Relaxed structures from a DFT study of these cases:
- bis(cyclopentadienyl)ruthenium adsorbed on Ru(0001), with a quarter layer of O in hcp hollows (2×2)
- the reaction RuCp2 → C10H9Ru* + H* (by C-H scission, on the surface's metal atoms; RuCp2 = bis(cyclopentadienyl)ruthenium) on Ru(0001), with a quarter layer of O in hcp hollows (2×2)
- the reaction RuCp2 → Ru(C5H5)* + C5H5* (RuCp2 = bis(cyclopentadienyl)ruthenium) on Ru(0001), with a quarter layer of O in hcp hollows (2×2)

They can include metastable forms and reference structures, such as a clean host or a free molecule. Learned potentials proposed many of the starting structures, and made any amorphous part.

A slab (C10H10O4Ru65), relaxed in r2SCAN+rVV10 with the first 32 atoms held:
89
Lattice="10.788 0 0 -5.394 9.3427 0 0 0 27.5" pbc="T T F"
Ru 0 1.557 6
Ru 2.697 1.557 6
Ru 5.394 1.557 6
Ru 8.091 1.557 6
Ru -1.348 3.893 6
Ru 1.348 3.893 6
Ru 4.045 3.893 6
Ru 6.743 3.893 6
Ru -2.697 6.228 6
Ru 0 6.228 6
Ru 2.697 6.228 6
Ru 5.394 6.228 6
Ru -4.045 8.564 6
Ru -1.348 8.564 6
Ru 1.348 8.564 6
Ru 4.045 8.564 6
Ru 1.348 0.779 8.126
Ru 4.045 0.779 8.126
Ru 6.743 0.779 8.126
Ru 9.44 0.779 8.126
Ru 0 3.114 8.126
Ru 2.697 3.114 8.126
Ru 5.394 3.114 8.126
Ru 8.091 3.114 8.126
Ru -1.348 5.45 8.126
Ru 1.348 5.45 8.126
Ru 4.045 5.45 8.126
Ru 6.743 5.45 8.126
Ru -2.697 7.786 8.126
Ru 0 7.786 8.126
Ru 2.697 7.786 8.126
Ru 5.394 7.786 8.126
Ru -0.004 1.56 10.218
Ru 5.388 1.56 10.218
Ru -2.702 6.231 10.216
Ru 2.692 6.23 10.22
Ru 2.694 1.53 10.276
Ru 8.088 1.529 10.275
Ru -1.329 3.912 10.275
Ru 1.325 3.91 10.277
Ru 4.064 3.91 10.277
Ru 6.717 3.909 10.275
Ru -0.004 6.202 10.28
Ru 5.39 6.202 10.28
Ru -4.023 8.581 10.277
Ru -1.375 8.58 10.276
Ru 1.371 8.582 10.275
Ru 4.019 8.58 10.275
Ru 2.693 3.125 12.324
Ru 8.088 3.115 12.272
Ru -0.004 7.789 12.274
Ru 5.392 7.789 12.274
Ru 1.415 0.719 12.364
Ru 3.973 0.719 12.365
Ru 6.819 0.735 12.371
Ru 9.356 0.734 12.371
Ru -0.018 3.203 12.356
Ru 5.405 3.203 12.357
Ru -1.274 5.406 12.373
Ru 1.258 5.417 12.369
Ru 4.13 5.416 12.369
Ru 6.661 5.405 12.372
Ru -2.7 7.875 12.371
Ru 2.694 7.883 12.369
O -0.004 1.554 13.507
O 5.391 1.554 13.507
O -2.702 6.231 13.51
O 2.693 6.239 13.493
H 2.692 2.292 14.087
C 2.694 3.258 14.687
H 0.502 3.486 15.162
H 4.886 3.468 15.172
C 1.529 3.668 15.439
C 3.859 3.659 15.444
H -2.715 8.927 15.505
C 2.678 0.098 16.457
Ru 2.685 2.279 16.627
C 1.981 4.364 16.593
C 3.408 4.357 16.596
H 4.858 0.346 16.889
H 0.496 0.364 16.872
C 1.519 0.518 17.178
C 3.833 0.509 17.187
H 1.348 4.817 17.34
H 4.041 4.805 17.347
C 1.959 1.187 18.362
C 3.39 1.181 18.367
H 1.324 1.618 19.12
H 4.023 1.608 19.13

A slab (C10H10O4Ru65), relaxed in r2SCAN+rVV10 with the first 32 atoms held:
89
Lattice="10.788 0 0 -5.394 9.3427 0 0 0 27.5" pbc="T T F"
Ru 0 1.557 6
Ru 2.697 1.557 6
Ru 5.394 1.557 6
Ru 8.091 1.557 6
Ru -1.348 3.893 6
Ru 1.348 3.893 6
Ru 4.045 3.893 6
Ru 6.743 3.893 6
Ru -2.697 6.228 6
Ru 0 6.228 6
Ru 2.697 6.228 6
Ru 5.394 6.228 6
Ru -4.045 8.564 6
Ru -1.348 8.564 6
Ru 1.348 8.564 6
Ru 4.045 8.564 6
Ru 1.348 0.779 8.126
Ru 4.045 0.779 8.126
Ru 6.743 0.779 8.126
Ru 9.44 0.779 8.126
Ru 0 3.114 8.126
Ru 2.697 3.114 8.126
Ru 5.394 3.114 8.126
Ru 8.091 3.114 8.126
Ru -1.348 5.45 8.126
Ru 1.348 5.45 8.126
Ru 4.045 5.45 8.126
Ru 6.743 5.45 8.126
Ru -2.697 7.786 8.126
Ru 0 7.786 8.126
Ru 2.697 7.786 8.126
Ru 5.394 7.786 8.126
Ru -0.005 1.559 10.216
Ru 5.389 1.559 10.22
Ru -2.701 6.232 10.218
Ru 2.691 6.232 10.218
Ru 2.693 1.53 10.28
Ru 8.087 1.53 10.28
Ru -1.326 3.91 10.277
Ru 1.322 3.908 10.276
Ru 4.068 3.91 10.275
Ru 6.716 3.909 10.275
Ru -0.004 6.202 10.277
Ru 5.39 6.2 10.274
Ru -4.025 8.583 10.276
Ru -1.373 8.581 10.278
Ru 1.367 8.582 10.277
Ru 4.021 8.581 10.275
Ru 2.693 3.117 12.274
Ru 8.089 3.118 12.274
Ru -0.004 7.796 12.324
Ru 5.391 7.786 12.272
Ru 1.422 0.735 12.373
Ru 3.954 0.744 12.37
Ru 6.825 0.746 12.368
Ru 9.357 0.734 12.372
Ru -0.003 3.204 12.372
Ru 5.39 3.212 12.369
Ru -1.282 5.391 12.364
Ru 1.276 5.39 12.364
Ru 4.121 5.407 12.371
Ru 6.658 5.405 12.37
Ru -2.714 7.875 12.358
Ru 2.709 7.874 12.356
O -0.006 1.56 13.511
O 5.388 1.568 13.493
O -2.703 6.224 13.505
O 2.692 6.228 13.507
H 0.058 6.967 14.096
C 0.01 7.926 14.7
H 2.19 8.297 15.143
H -2.184 7.998 15.209
C 1.156 8.414 15.433
H 0.261 4.274 15.534
C -1.169 8.258 15.468
C 0.253 4.792 16.484
Ru 0.109 6.965 16.643
C -0.749 8.991 16.61
C 0.676 9.087 16.59
H 2.422 5.202 16.842
H -1.928 4.9 16.969
C -0.909 5.131 17.24
C 1.399 5.29 17.174
H 6.682 0.24 17.327
H 3.995 0.058 17.368
C -0.482 5.837 18.407
C 0.945 5.936 18.366
H 1.569 6.413 19.106
H -1.122 6.224 19.184

A slab (C10H10O4Ru65), relaxed in r2SCAN+rVV10 with the first 32 atoms held:
89
Lattice="10.788 0 0 -5.394 9.3427 0 0 0 27.5" pbc="T T F"
Ru 0 1.557 6
Ru 2.697 1.557 6
Ru 5.394 1.557 6
Ru 8.091 1.557 6
Ru -1.348 3.893 6
Ru 1.348 3.893 6
Ru 4.045 3.893 6
Ru 6.743 3.893 6
Ru -2.697 6.228 6
Ru 0 6.228 6
Ru 2.697 6.228 6
Ru 5.394 6.228 6
Ru -4.045 8.564 6
Ru -1.348 8.564 6
Ru 1.348 8.564 6
Ru 4.045 8.564 6
Ru 1.348 0.779 8.126
Ru 4.045 0.779 8.126
Ru 6.743 0.779 8.126
Ru 9.44 0.779 8.126
Ru 0 3.114 8.126
Ru 2.697 3.114 8.126
Ru 5.394 3.114 8.126
Ru 8.091 3.114 8.126
Ru -1.348 5.45 8.126
Ru 1.348 5.45 8.126
Ru 4.045 5.45 8.126
Ru 6.743 5.45 8.126
Ru -2.697 7.786 8.126
Ru 0 7.786 8.126
Ru 2.697 7.786 8.126
Ru 5.394 7.786 8.126
Ru -0.004 1.561 10.221
Ru 5.388 1.561 10.218
Ru -2.701 6.232 10.216
Ru 2.692 6.231 10.217
Ru 2.691 1.533 10.278
Ru 8.087 1.529 10.275
Ru -1.327 3.91 10.279
Ru 1.322 3.905 10.277
Ru 4.068 3.909 10.277
Ru 6.716 3.908 10.277
Ru -0.007 6.202 10.275
Ru 5.391 6.201 10.277
Ru -4.024 8.581 10.28
Ru -1.375 8.578 10.275
Ru 1.371 8.581 10.275
Ru 4.018 8.579 10.275
Ru 2.686 3.114 12.323
Ru 8.086 3.116 12.274
Ru -0.002 7.788 12.272
Ru 5.39 7.786 12.274
Ru 1.419 0.723 12.369
Ru 3.974 0.725 12.357
Ru 6.819 0.734 12.371
Ru 9.353 0.732 12.369
Ru -0.017 3.21 12.369
Ru 5.409 3.208 12.365
Ru -1.273 5.408 12.372
Ru 1.263 5.422 12.355
Ru 4.13 5.423 12.364
Ru 6.664 5.408 12.373
Ru -2.699 7.879 12.372
Ru 2.693 7.88 12.372
O -0.012 1.555 13.492
O 5.395 1.563 13.507
O -2.701 6.232 13.51
O 2.696 6.232 13.508
H 3.38 3.555 14.108
C 2.556 3.047 14.697
H 3.504 1.057 15.167
H 1.194 4.784 15.16
C 2.793 1.825 15.432
C 1.567 3.807 15.429
H 5.546 5.097 15.678
C 1.166 3.029 16.549
C 1.917 1.815 16.551
C 5.117 4.738 16.604
Ru 3.309 3.516 16.677
H 6.117 2.756 16.879
C 5.414 3.493 17.237
H 3.692 6.371 17.156
H 1.835 1.022 17.277
H 0.42 3.312 17.276
C 4.13 5.412 17.384
C 4.61 3.396 18.414
C 3.815 4.582 18.504
H 4.605 2.574 19.113
H 3.104 4.811 19.284

A slab (C10H10O4Ru65), relaxed in r2SCAN+rVV10 with the first 32 atoms held:
89
Lattice="10.788 0 0 -5.394 9.3427 0 0 0 27.5" pbc="T T F"
Ru 0 1.557 6
Ru 2.697 1.557 6
Ru 5.394 1.557 6
Ru 8.091 1.557 6
Ru -1.348 3.893 6
Ru 1.348 3.893 6
Ru 4.045 3.893 6
Ru 6.743 3.893 6
Ru -2.697 6.228 6
Ru 0 6.228 6
Ru 2.697 6.228 6
Ru 5.394 6.228 6
Ru -4.045 8.564 6
Ru -1.348 8.564 6
Ru 1.348 8.564 6
Ru 4.045 8.564 6
Ru 1.348 0.779 8.126
Ru 4.045 0.779 8.126
Ru 6.743 0.779 8.126
Ru 9.44 0.779 8.126
Ru 0 3.114 8.126
Ru 2.697 3.114 8.126
Ru 5.394 3.114 8.126
Ru 8.091 3.114 8.126
Ru -1.348 5.45 8.126
Ru 1.348 5.45 8.126
Ru 4.045 5.45 8.126
Ru 6.743 5.45 8.126
Ru -2.697 7.786 8.126
Ru 0 7.786 8.126
Ru 2.697 7.786 8.126
Ru 5.394 7.786 8.126
Ru -0.006 1.564 10.236
Ru 5.39 1.56 10.213
Ru -2.696 6.23 10.219
Ru 2.687 6.23 10.219
Ru 2.693 1.533 10.268
Ru 8.088 1.54 10.269
Ru -1.331 3.904 10.283
Ru 1.32 3.905 10.287
Ru 4.068 3.909 10.276
Ru 6.714 3.91 10.266
Ru 0 6.204 10.266
Ru 5.392 6.205 10.274
Ru -4.021 8.579 10.268
Ru -1.375 8.58 10.269
Ru 1.374 8.577 10.267
Ru 4.021 8.575 10.268
Ru 6.802 0.725 12.348
Ru 2.688 3.117 12.314
Ru 8.098 3.103 12.328
Ru -1.273 5.44 12.343
Ru -0.002 7.793 12.264
Ru 5.394 7.792 12.268
Ru 1.426 0.716 12.357
Ru 3.976 0.727 12.351
Ru 9.352 0.716 12.356
Ru 0.007 3.227 12.424
Ru 5.397 3.208 12.353
Ru 1.267 5.437 12.355
Ru 4.127 5.425 12.361
Ru 6.656 5.423 12.364
Ru -2.698 7.888 12.37
Ru 2.697 7.886 12.37
O 5.393 1.56 13.506
O -2.711 6.247 13.506
O 2.7 6.244 13.514
O 0.015 1.549 13.562
H 3.466 3.288 14.069
H 7.432 3.357 14.157
C 8.426 2.974 14.552
C 2.702 3.041 14.855
H 7.93 0.86 15.002
H 2.853 0.817 15.098
H -1.45 4.967 15.091
C 8.476 1.76 15.254
Ru 0.56 2.699 15.281
C -1.47 3.901 15.267
C 2.566 1.775 15.511
H 2.176 5.115 15.517
C 2.177 4.056 15.729
C 9.364 1.894 16.354
C -1.086 3.283 16.484
C 1.977 2.003 16.78
C 1.762 3.41 16.929
H 9.527 1.138 17.11
H -0.784 3.785 17.39
H 1.728 1.241 17.504
H 1.36 3.901 17.802

A slab (C10H10O4Ru65), relaxed in r2SCAN+rVV10 with the first 32 atoms held:
89
Lattice="10.788 0 0 -5.394 9.3427 0 0 0 27.5" pbc="T T F"
Ru 0 1.557 6
Ru 2.697 1.557 6
Ru 5.394 1.557 6
Ru 8.091 1.557 6
Ru -1.348 3.893 6
Ru 1.348 3.893 6
Ru 4.045 3.893 6
Ru 6.743 3.893 6
Ru -2.697 6.228 6
Ru 0 6.228 6
Ru 2.697 6.228 6
Ru 5.394 6.228 6
Ru -4.045 8.564 6
Ru -1.348 8.564 6
Ru 1.348 8.564 6
Ru 4.045 8.564 6
Ru 1.348 0.779 8.126
Ru 4.045 0.779 8.126
Ru 6.743 0.779 8.126
Ru 9.44 0.779 8.126
Ru 0 3.114 8.126
Ru 2.697 3.114 8.126
Ru 5.394 3.114 8.126
Ru 8.091 3.114 8.126
Ru -1.348 5.45 8.126
Ru 1.348 5.45 8.126
Ru 4.045 5.45 8.126
Ru 6.743 5.45 8.126
Ru -2.697 7.786 8.126
Ru 0 7.786 8.126
Ru 2.697 7.786 8.126
Ru 5.394 7.786 8.126
Ru -0.007 1.561 10.221
Ru 5.39 1.56 10.217
Ru -2.702 6.231 10.217
Ru 2.691 6.232 10.216
Ru 2.694 1.529 10.275
Ru 8.091 1.532 10.277
Ru -1.327 3.906 10.277
Ru 1.322 3.907 10.28
Ru 4.067 3.911 10.277
Ru 6.715 3.909 10.276
Ru -0.001 6.202 10.276
Ru 5.389 6.201 10.277
Ru -4.023 8.581 10.275
Ru -1.375 8.58 10.275
Ru 1.371 8.579 10.276
Ru 4.02 8.58 10.28
Ru 2.696 3.116 12.274
Ru 8.093 3.113 12.324
Ru -0.004 7.788 12.272
Ru 5.392 7.785 12.274
Ru 1.427 0.733 12.369
Ru 3.962 0.734 12.371
Ru 6.807 0.725 12.356
Ru 9.362 0.722 12.37
Ru 0.01 3.21 12.37
Ru 5.372 3.208 12.364
Ru -1.27 5.421 12.356
Ru 1.266 5.407 12.372
Ru 4.117 5.409 12.372
Ru 6.651 5.422 12.364
Ru -2.7 7.88 12.371
Ru 2.693 7.879 12.372
O 0.003 1.555 13.493
O 5.385 1.563 13.507
O -2.706 6.234 13.507
O 2.691 6.232 13.51
H 7.378 3.527 14.093
C 8.213 3.045 14.693
H 7.31 1.035 15.17
H -1.282 4.83 15.167
C 7.987 1.83 15.444
C -1.634 3.847 15.442
H 5.048 4.887 15.536
C 5.498 4.623 16.484
C 8.825 1.867 16.591
C -1.247 3.103 16.589
Ru 7.382 3.528 16.64
H 4.625 2.607 16.903
H 6.817 6.378 16.911
C 5.278 3.411 17.205
C 6.441 5.412 17.21
H 8.905 1.091 17.336
H -0.534 3.422 17.334
C 6.086 3.45 18.384
C 6.805 4.687 18.387
H 6.14 2.684 19.141
H 7.497 5.016 19.146

A slab (C10H10O4Ru65), relaxed in r2SCAN+rVV10 with the first 32 atoms held:
89
Lattice="10.788 0 0 -5.394 9.3427 0 0 0 27.5" pbc="T T F"
Ru 0 1.557 6
Ru 2.697 1.557 6
Ru 5.394 1.557 6
Ru 8.091 1.557 6
Ru -1.348 3.893 6
Ru 1.348 3.893 6
Ru 4.045 3.893 6
Ru 6.743 3.893 6
Ru -2.697 6.228 6
Ru 0 6.228 6
Ru 2.697 6.228 6
Ru 5.394 6.228 6
Ru -4.045 8.564 6
Ru -1.348 8.564 6
Ru 1.348 8.564 6
Ru 4.045 8.564 6
Ru 1.348 0.779 8.126
Ru 4.045 0.779 8.126
Ru 6.743 0.779 8.126
Ru 9.44 0.779 8.126
Ru 0 3.114 8.126
Ru 2.697 3.114 8.126
Ru 5.394 3.114 8.126
Ru 8.091 3.114 8.126
Ru -1.348 5.45 8.126
Ru 1.348 5.45 8.126
Ru 4.045 5.45 8.126
Ru 6.743 5.45 8.126
Ru -2.697 7.786 8.126
Ru 0 7.786 8.126
Ru 2.697 7.786 8.126
Ru 5.394 7.786 8.126
Ru -0.007 1.559 10.221
Ru 5.391 1.559 10.22
Ru -2.702 6.232 10.218
Ru 2.692 6.234 10.221
Ru 2.693 1.527 10.273
Ru 8.087 1.528 10.281
Ru -1.327 3.91 10.277
Ru 1.32 3.909 10.272
Ru 4.069 3.91 10.272
Ru 6.717 3.909 10.276
Ru -0.004 6.202 10.278
Ru 5.391 6.202 10.277
Ru -4.024 8.581 10.278
Ru -1.374 8.579 10.278
Ru 1.372 8.581 10.282
Ru 4.018 8.58 10.282
Ru 2.694 3.116 12.268
Ru 8.088 3.117 12.275
Ru -0.003 7.788 12.278
Ru 5.392 7.787 12.277
Ru 1.428 0.735 12.368
Ru 3.959 0.735 12.368
Ru 6.818 0.736 12.379
Ru 9.356 0.735 12.379
Ru -0.002 3.213 12.367
Ru 5.39 3.213 12.366
Ru -1.275 5.408 12.373
Ru 1.262 5.4 12.365
Ru 4.125 5.401 12.365
Ru 6.662 5.407 12.372
Ru -2.7 7.878 12.374
Ru 2.694 7.878 12.383
O 0.014 1.575 13.495
O 5.37 1.576 13.494
O -2.701 6.232 13.51
O 2.693 6.196 13.49
H 1.337 7.306 15.604
H 4.028 7.377 15.581
C 1.944 8.198 15.64
C 3.375 8.236 15.627
C 6.861 0.202 15.706
C 9.176 0.263 15.685
H 5.828 0.511 15.722
H 10.192 0.626 15.686
C 7.996 1.072 15.724
H 7.967 2.151 15.767
Ru 2.654 9.121 17.485
H 2.894 6.761 19.183
C 2.793 7.833 19.237
H 4.916 8.544 19.235
C 7.268 0.608 19.344
C 8.69 0.744 19.331
H 0.573 8.13 19.278
C 1.563 8.558 19.288
C 3.863 8.778 19.265
H 6.554 1.416 19.386
H 9.238 1.672 19.36

A slab (C10H10O4Ru65), relaxed in r2SCAN+rVV10 with the first 32 atoms held:
89
Lattice="10.788 0 0 -5.394 9.3427 0 0 0 27.5" pbc="T T F"
Ru 0 1.557 6
Ru 2.697 1.557 6
Ru 5.394 1.557 6
Ru 8.091 1.557 6
Ru -1.348 3.893 6
Ru 1.348 3.893 6
Ru 4.045 3.893 6
Ru 6.743 3.893 6
Ru -2.697 6.228 6
Ru 0 6.228 6
Ru 2.697 6.228 6
Ru 5.394 6.228 6
Ru -4.045 8.564 6
Ru -1.348 8.564 6
Ru 1.348 8.564 6
Ru 4.045 8.564 6
Ru 1.348 0.779 8.126
Ru 4.045 0.779 8.126
Ru 6.743 0.779 8.126
Ru 9.44 0.779 8.126
Ru 0 3.114 8.126
Ru 2.697 3.114 8.126
Ru 5.394 3.114 8.126
Ru 8.091 3.114 8.126
Ru -1.348 5.45 8.126
Ru 1.348 5.45 8.126
Ru 4.045 5.45 8.126
Ru 6.743 5.45 8.126
Ru -2.697 7.786 8.126
Ru 0 7.786 8.126
Ru 2.697 7.786 8.126
Ru 5.394 7.786 8.126
Ru -0.023 1.547 10.23
Ru 2.688 1.526 10.247
Ru 5.392 1.555 10.236
Ru -1.344 3.91 10.249
Ru 1.315 3.905 10.248
Ru 4.078 3.913 10.207
Ru -2.696 6.233 10.214
Ru 2.69 6.235 10.235
Ru -4.031 8.563 10.249
Ru 8.085 1.517 10.285
Ru 6.73 3.906 10.255
Ru -0.004 6.206 10.275
Ru 5.396 6.213 10.255
Ru -1.37 8.576 10.274
Ru 1.367 8.577 10.284
Ru 4.008 8.581 10.284
Ru 2.684 3.109 12.26
Ru 8.093 3.12 12.267
Ru 5.378 3.24 12.313
Ru 4.141 5.377 12.312
Ru -0.02 7.776 12.283
Ru 5.398 7.79 12.266
Ru 1.427 0.715 12.353
Ru 3.928 0.735 12.357
Ru -0.017 3.218 12.353
Ru -1.285 5.415 12.358
Ru 1.251 5.374 12.358
Ru 6.665 5.407 12.356
Ru -2.697 7.862 12.358
Ru 9.363 0.736 12.487
Ru 6.725 0.77 12.546
Ru 2.68 7.779 12.547
O 5.185 1.729 13.5
O 2.738 5.967 13.502
O -2.715 6.222 13.518
O 0.143 1.642 13.553
Ru 1.67 2.522 14.482
C 8.868 0.454 14.598
C 7.531 1.036 14.618
C 1.914 8.059 14.618
C 3.311 8.348 14.622
C 1.189 9.311 14.616
H 5.554 0.042 14.932
H 7.321 2.048 14.944
H 1.463 7.13 14.931
H 4.083 7.661 14.945
H 9.689 0.93 15.119
H 4.184 3.873 15.165
C 3.322 3.414 15.626
H 3.928 1.275 15.811
H 1.877 5.105 15.776
C 3.184 2.038 15.972
C 2.097 4.065 15.954
C 1.215 3.102 16.541
C 1.892 1.844 16.553
H 1.497 0.904 16.908
H 0.212 3.297 16.89

A slab (C10H10O4Ru65), relaxed in r2SCAN+rVV10 with the first 32 atoms held:
89
Lattice="10.788 0 0 -5.394 9.3427 0 0 0 27.5" pbc="T T F"
Ru 0 1.557 6
Ru 2.697 1.557 6
Ru 5.394 1.557 6
Ru 8.091 1.557 6
Ru -1.348 3.893 6
Ru 1.348 3.893 6
Ru 4.045 3.893 6
Ru 6.743 3.893 6
Ru -2.697 6.228 6
Ru 0 6.228 6
Ru 2.697 6.228 6
Ru 5.394 6.228 6
Ru -4.045 8.564 6
Ru -1.348 8.564 6
Ru 1.348 8.564 6
Ru 4.045 8.564 6
Ru 1.348 0.779 8.126
Ru 4.045 0.779 8.126
Ru 6.743 0.779 8.126
Ru 9.44 0.779 8.126
Ru 0 3.114 8.126
Ru 2.697 3.114 8.126
Ru 5.394 3.114 8.126
Ru 8.091 3.114 8.126
Ru -1.348 5.45 8.126
Ru 1.348 5.45 8.126
Ru 4.045 5.45 8.126
Ru 6.743 5.45 8.126
Ru -2.697 7.786 8.126
Ru 0 7.786 8.126
Ru 2.697 7.786 8.126
Ru 5.394 7.786 8.126
Ru -0.007 1.56 10.219
Ru 5.388 1.56 10.213
Ru -2.703 6.233 10.221
Ru 2.695 6.231 10.226
Ru 2.691 1.536 10.277
Ru 8.086 1.532 10.274
Ru -1.326 3.91 10.264
Ru 1.325 3.908 10.267
Ru 4.062 3.907 10.274
Ru 6.719 3.914 10.288
Ru -0.001 6.203 10.269
Ru 5.396 6.206 10.252
Ru -4.04 8.576 10.271
Ru -1.373 8.584 10.269
Ru 1.366 8.583 10.272
Ru 4.032 8.574 10.272
Ru 2.696 3.12 12.274
Ru 8.107 3.107 12.296
Ru -0.004 7.788 12.27
Ru 5.385 7.787 12.341
Ru -2.685 7.88 12.345
Ru 1.429 0.746 12.368
Ru 3.958 0.729 12.363
Ru 6.813 0.733 12.367
Ru 9.345 0.748 12.367
Ru -0.007 3.215 12.358
Ru 5.374 3.181 12.387
Ru -1.265 5.405 12.359
Ru 1.26 5.399 12.36
Ru 4.11 5.409 12.372
Ru 6.668 5.423 12.414
Ru 2.679 7.875 12.35
H 6.822 3.834 13.405
O 5.363 1.51 13.516
O -0.007 1.587 13.485
O 2.66 6.226 13.49
O -2.643 6.267 13.499
C 5.363 8.062 14.38
H 4.482 3.95 14.838
H 3.177 8.263 14.928
H -3.248 8.022 14.983
C 4.215 8.294 15.232
C -4.281 8.169 15.261
H 7.03 4.235 15.691
C 4.794 4.411 15.765
Ru 5.255 6.566 16.053
C 6.144 4.556 16.216
C -4.715 8.512 16.573
C 4.649 8.591 16.555
H 2.848 5.008 16.683
C 3.924 4.961 16.746
H -4.078 8.668 17.431
H 4.011 8.818 17.396
C 6.105 5.179 17.497
C 4.735 5.437 17.823
H 6.96 5.425 18.108
H 4.378 5.911 18.724

A slab (C10H10O4Ru65), relaxed in r2SCAN+rVV10 with the first 32 atoms held:
89
Lattice="10.788 0 0 -5.394 9.3427 0 0 0 27.5" pbc="T T F"
Ru 0 1.557 6
Ru 2.697 1.557 6
Ru 5.394 1.557 6
Ru 8.091 1.557 6
Ru -1.348 3.893 6
Ru 1.348 3.893 6
Ru 4.045 3.893 6
Ru 6.743 3.893 6
Ru -2.697 6.228 6
Ru 0 6.228 6
Ru 2.697 6.228 6
Ru 5.394 6.228 6
Ru -4.045 8.564 6
Ru -1.348 8.564 6
Ru 1.348 8.564 6
Ru 4.045 8.564 6
Ru 1.348 0.779 8.126
Ru 4.045 0.779 8.126
Ru 6.743 0.779 8.126
Ru 9.44 0.779 8.126
Ru 0 3.114 8.126
Ru 2.697 3.114 8.126
Ru 5.394 3.114 8.126
Ru 8.091 3.114 8.126
Ru -1.348 5.45 8.126
Ru 1.348 5.45 8.126
Ru 4.045 5.45 8.126
Ru 6.743 5.45 8.126
Ru -2.697 7.786 8.126
Ru 0 7.786 8.126
Ru 2.697 7.786 8.126
Ru 5.394 7.786 8.126
Ru -0.009 1.536 10.216
Ru 5.393 1.561 10.216
Ru -1.369 3.915 10.239
Ru 2.695 6.221 10.229
Ru 5.387 6.207 10.231
Ru -4.025 8.571 10.229
Ru -1.337 8.57 10.237
Ru 2.716 1.53 10.259
Ru 8.094 1.541 10.29
Ru 1.339 3.914 10.256
Ru 4.071 3.908 10.277
Ru 6.726 3.909 10.253
Ru -2.704 6.223 10.261
Ru 0.018 6.212 10.268
Ru 1.364 8.565 10.282
Ru 4.02 8.58 10.251
Ru 3.961 0.71 12.342
Ru 1.444 0.76 12.33
Ru 2.672 3.095 12.297
Ru -0.014 3.17 12.266
Ru 5.462 7.746 12.266
Ru -0.049 7.755 12.281
Ru 6.817 0.701 12.366
Ru 9.38 0.71 12.369
Ru 8.11 3.077 12.37
Ru 5.371 3.205 12.352
Ru -1.319 5.421 12.359
Ru 1.281 5.36 12.444
Ru 4.104 5.384 12.36
Ru -2.72 7.829 12.356
Ru 2.709 7.867 12.361
Ru 6.744 5.497 12.548
O 5.38 1.516 13.476
O 2.726 6.276 13.505
O 0.133 1.582 13.565
O -4.091 7.213 13.716
C 8.72 2.814 14.549
C 7.482 3.488 14.503
C 7.71 4.92 14.48
C -1.605 5.129 14.472
Ru 1.064 3.254 14.556
H 6.531 3.044 14.764
H 8.786 1.776 14.854
H 4.067 2.701 14.866
C -0.997 3.808 14.917
H -1.243 6.025 14.976
H 7.066 5.581 15.053
C 3.166 2.956 15.4
H 3.118 5.195 15.353
C 2.675 4.268 15.681
H 2.296 0.956 15.852
C 2.247 2.03 15.963
H -0.983 3.819 16.02
C 1.5 4.148 16.481
C 1.235 2.753 16.669
H 0.923 4.972 16.872
H 0.415 2.318 17.218
